Relaxed structures: Fm-3m BaS(100) on P3221 SiO2(01-11)

5 cells of BaS(100) on 3 of SiO2(01-11), with [031] along [10-1-1]; the film is strained by +2.4% and −4.2% in the plane and +0.6% along its normal. The learned potential PET-MAD placed the film on the substrate, for up to three pairs of terminations. DFT then relaxed up to 6 Å on each side of the interface, with the rest of the substrate held and the rest of the film rigid, and the same atoms of each slab alone.

The interface (30 Ba, 108 O, 30 S and 54 Si atoms), relaxed in r2SCAN+rVV10:
222
Lattice="7.311 6.8404 0 -7.311 6.8404 0 0 0 50.4" pbc="T T F"
O -1.329 5.478 6.701
O 3.545 5.478 6.701
O 1.108 12.318 6.701
O -3.066 3.472 7.5
O 1.808 3.472 7.5
O -0.629 10.313 7.5
Si -2.143 4.816 7.815
Si 2.731 4.816 7.815
Si 0.294 11.656 7.815
O -0.113 1.616 7.965
O -2.55 8.456 7.965
O 2.324 8.456 7.965
Si 1.31 2.265 8.385
Si -1.127 9.106 8.385
Si 3.747 9.106 8.385
O -5.008 7.83 8.514
O -0.134 7.83 8.514
O 4.74 7.83 8.514
O -3.228 5.864 8.604
O 1.646 5.864 8.604
O -0.791 12.705 8.604
Si -3.504 7.403 8.671
Si 1.37 7.403 8.671
Si 6.244 7.403 8.671
O -1.294 4.306 9.173
O 3.58 4.306 9.173
O 1.143 11.146 9.173
O 1.1 2.708 9.946
O -1.337 9.549 9.946
O 3.537 9.549 9.946
O -0.722 0.84 10.616
O -3.159 7.68 10.616
O 1.715 7.68 10.616
Si -1.28 4.703 10.704
Si 3.594 4.703 10.704
Si 1.157 11.543 10.704
O -5.162 5.973 10.988
O -0.288 5.973 10.988
O 4.586 5.973 10.988
Si 0.173 2.236 11.138
Si -2.264 9.077 11.138
Si 2.61 9.077 11.138
O -2.695 5.136 11.339
O 2.179 5.136 11.339
O -0.258 11.976 11.339
O -0.857 3.386 11.567
Si -3.714 6.329 11.558
Si 1.16 6.329 11.558
Si 6.034 6.329 11.558
O -3.294 10.226 11.567
O 1.58 10.226 11.567
O 1.107 1.922 12.394
O -1.33 8.762 12.394
O 3.544 8.762 12.394
O -3.767 6.646 13.134
O 1.107 6.646 13.134
O 5.981 6.646 13.134
Si 1.132 2.183 13.989
Si -1.305 9.024 13.989
Si 3.569 9.024 13.989
O -0.762 5.115 14.138
O 4.112 5.115 14.138
O 1.675 11.955 14.138
O -2.782 3.445 14.31
O 2.092 3.444 14.31
O -0.345 10.285 14.31
Si -4.701 6.402 14.425
Si 0.173 6.402 14.425
Si 5.047 6.402 14.425
O -0.345 2.519 14.54
O -2.782 9.36 14.54
O 2.092 9.36 14.54
O -5.636 7.689 14.712
O -0.762 7.689 14.712
O 4.112 7.689 14.712
Si -1.305 3.78 14.86
Si 3.569 3.78 14.86
Si 1.132 10.621 14.86
O -3.767 6.158 15.715
O 1.107 6.158 15.715
O 5.981 6.158 15.715
O -1.33 4.042 16.456
O 3.544 4.042 16.456
O 1.107 10.882 16.456
Si -3.742 6.419 17.311
Si 1.132 6.419 17.311
Si 6.006 6.419 17.311
O 1.675 2.51 17.459
O -0.762 9.351 17.459
O 4.112 9.351 17.459
O -0.345 0.84 17.631
O -2.782 7.68 17.631
O 2.092 7.68 17.631
Si -2.264 3.797 17.746
Si 2.61 3.797 17.746
Si 0.173 10.638 17.746
O -5.219 6.755 17.861
O -0.345 6.755 17.861
O 4.529 6.755 17.861
O -3.199 5.085 18.033
O 1.675 5.085 18.033
O -0.762 11.925 18.033
Si 1.132 1.176 18.182
Si -1.305 8.016 18.182
Si 3.569 8.016 18.182
O -1.33 3.553 19.037
O 3.544 3.553 19.037
O 1.107 10.393 19.037
O 1.107 1.437 19.777
O -1.33 8.277 19.777
O 3.544 8.277 19.777
Si -1.315 3.822 20.621
Si 3.585 3.851 20.626
Si 1.141 10.696 20.628
O 6.618 6.804 20.667
O 4.548 5.131 20.846
O -0.36 5.095 20.86
O -3.173 6.772 20.869
O 1.608 6.766 20.858
O -5.21 5.115 20.961
Si 0.208 1.243 21.087
O -2.799 4.144 21.143
Si 2.578 8.04 21.068
Si -2.235 8.067 21.099
O 2.114 4.19 21.194
O -0.341 11.043 21.164
O -0.747 2.516 21.379
O -3.158 9.369 21.362
O 1.692 9.363 21.352
Si -1.292 12.339 21.392
Si -3.727 5.409 21.538
Si 1.075 5.39 21.529
O 3.435 7.742 22.4
O -6.126 7.94 22.373
O -1.28 7.86 22.396
O 5.97 5.951 22.923
O 0.854 5.46 23.115
O -3.701 5.564 23.129
O 4.274 4.224 23.893
Si 3.683 8.004 23.961
Si -5.953 8.104 23.974
Si -1.045 8.139 23.963
O 4.734 9.229 24.049
O 0.042 9.324 24.176
Si 5.275 5.469 24.297
O 2.379 2.453 24.447
O -0.058 1.654 24.648
Si 0.247 5.37 24.624
Si -4.366 5.545 24.609
O -5.49 6.721 24.613
O 4.226 6.684 24.717
O -2.43 8.616 24.695
O -0.832 4.139 24.806
O -0.574 6.813 24.782
O 2.354 8.382 24.829
O 2.078 10.992 24.76
Si -3.478 9.881 24.884
Si -1.307 2.613 25.013
Si 1.317 9.637 25.127
O -0.964 11.98 25.375
O 1.417 5.158 25.657
O -3.291 5.69 25.749
S -3.32 10.527 26.924
S -1.849 1.879 26.973
Ba 2.442 6.724 27.17
Ba -2.154 7.654 27.244
S 0.885 9.521 27.208
Ba 1.053 2.991 27.442
Ba -0.422 12.512 27.584
Ba -3.511 4.321 27.8
S -0.529 5.405 28.144
S -5.106 7.023 28.066
S 2.599 6.939 30.669
Ba 3.905 4.129 30.949
S -1.915 8.311 30.911
Ba 0.961 9.598 30.9
S -0.549 12.339 30.881
S 1.014 2.837 30.952
S -3.46 4.12 30.987
Ba -0.423 5.581 31.008
Ba -4.851 6.938 30.996
Ba 5.445 8.326 30.957
Ba 0.995 2.799 34.131
Ba -3.392 4.167 34.131
S 3.919 4.167 34.131
S -0.467 5.535 34.131
S -4.854 6.904 34.131
Ba 2.457 6.904 34.131
Ba -1.929 8.272 34.131
S 5.382 8.272 34.131
S 0.995 9.64 34.131
Ba -0.467 12.376 34.131
S 0.995 2.799 37.344
S -3.392 4.167 37.344
Ba 3.919 4.167 37.344
Ba -0.467 5.535 37.344
Ba -4.854 6.904 37.344
S 2.457 6.904 37.344
S -1.929 8.272 37.344
Ba 5.382 8.272 37.344
Ba 0.995 9.64 37.344
S -0.467 12.376 37.344
Ba 1.001 2.804 40.56
Ba -3.386 4.172 40.56
S 3.92 4.172 40.57
S -0.467 5.54 40.57
S -4.853 6.908 40.57
Ba 2.463 6.908 40.56
Ba -1.923 8.276 40.56
S 5.382 8.276 40.57
S 0.996 9.644 40.57
Ba -0.461 12.38 40.56
S 0.999 2.8 43.7
S -3.388 4.169 43.7
Ba 3.924 4.167 43.712
Ba -0.463 5.535 43.712
Ba -4.849 6.903 43.712
S 2.461 6.905 43.7
S -1.926 8.273 43.7
Ba 5.386 8.271 43.712
Ba 0.999 9.639 43.712
S -0.464 12.377 43.7

The strained slab of Fm-3m BaS(100) alone (30 Ba and 30 S atoms), relaxed in r2SCAN+rVV10:
60
Lattice="7.311 6.8404 0 -7.311 6.8404 0 0 0 30.24" pbc="T T F"
Ba 1.003 2.779 7.146
Ba -3.383 4.147 7.146
Ba 2.466 6.883 7.146
Ba -1.921 8.251 7.146
Ba -0.459 12.356 7.146
S 3.928 4.149 7.157
S -0.459 5.517 7.157
S -4.846 6.885 7.157
S 5.39 8.254 7.157
S 1.003 9.622 7.157
S 0.998 2.782 10.288
Ba 3.924 4.148 10.296
S -3.388 4.15 10.288
Ba -0.463 5.516 10.296
Ba -4.85 6.884 10.296
S 2.46 6.886 10.288
S -1.926 8.255 10.288
Ba 5.386 8.252 10.296
Ba 0.999 9.62 10.296
S -0.464 12.359 10.288
Ba 0.998 2.778 13.513
Ba -3.389 4.146 13.513
S 3.922 4.146 13.513
S -0.464 5.515 13.513
S -4.851 6.883 13.513
Ba 2.46 6.883 13.513
Ba -1.927 8.251 13.513
S 5.384 8.251 13.513
S 0.998 9.619 13.513
Ba -0.464 12.355 13.513
S 0.998 2.778 16.725
S -3.389 4.146 16.725
Ba 3.922 4.146 16.725
Ba -0.464 5.515 16.725
Ba -4.851 6.883 16.725
S 2.46 6.883 16.725
S -1.927 8.251 16.725
Ba 5.384 8.251 16.725
Ba 0.998 9.619 16.725
S -0.464 12.355 16.725
Ba 1.004 2.783 19.942
Ba -3.383 4.151 19.942
Ba 2.466 6.887 19.942
Ba -1.921 8.255 19.942
Ba -0.458 12.36 19.942
S 3.923 4.151 19.952
S -0.464 5.519 19.952
S -4.851 6.887 19.952
S 5.385 8.255 19.952
S 0.998 9.623 19.952
S 1.002 2.78 23.082
S -3.385 4.148 23.082
Ba 3.927 4.146 23.094
Ba -0.46 5.514 23.094
Ba -4.847 6.882 23.094
S 2.464 6.884 23.082
S -1.923 8.252 23.082
Ba 5.389 8.25 23.094
Ba 1.002 9.618 23.094
S -0.461 12.356 23.082
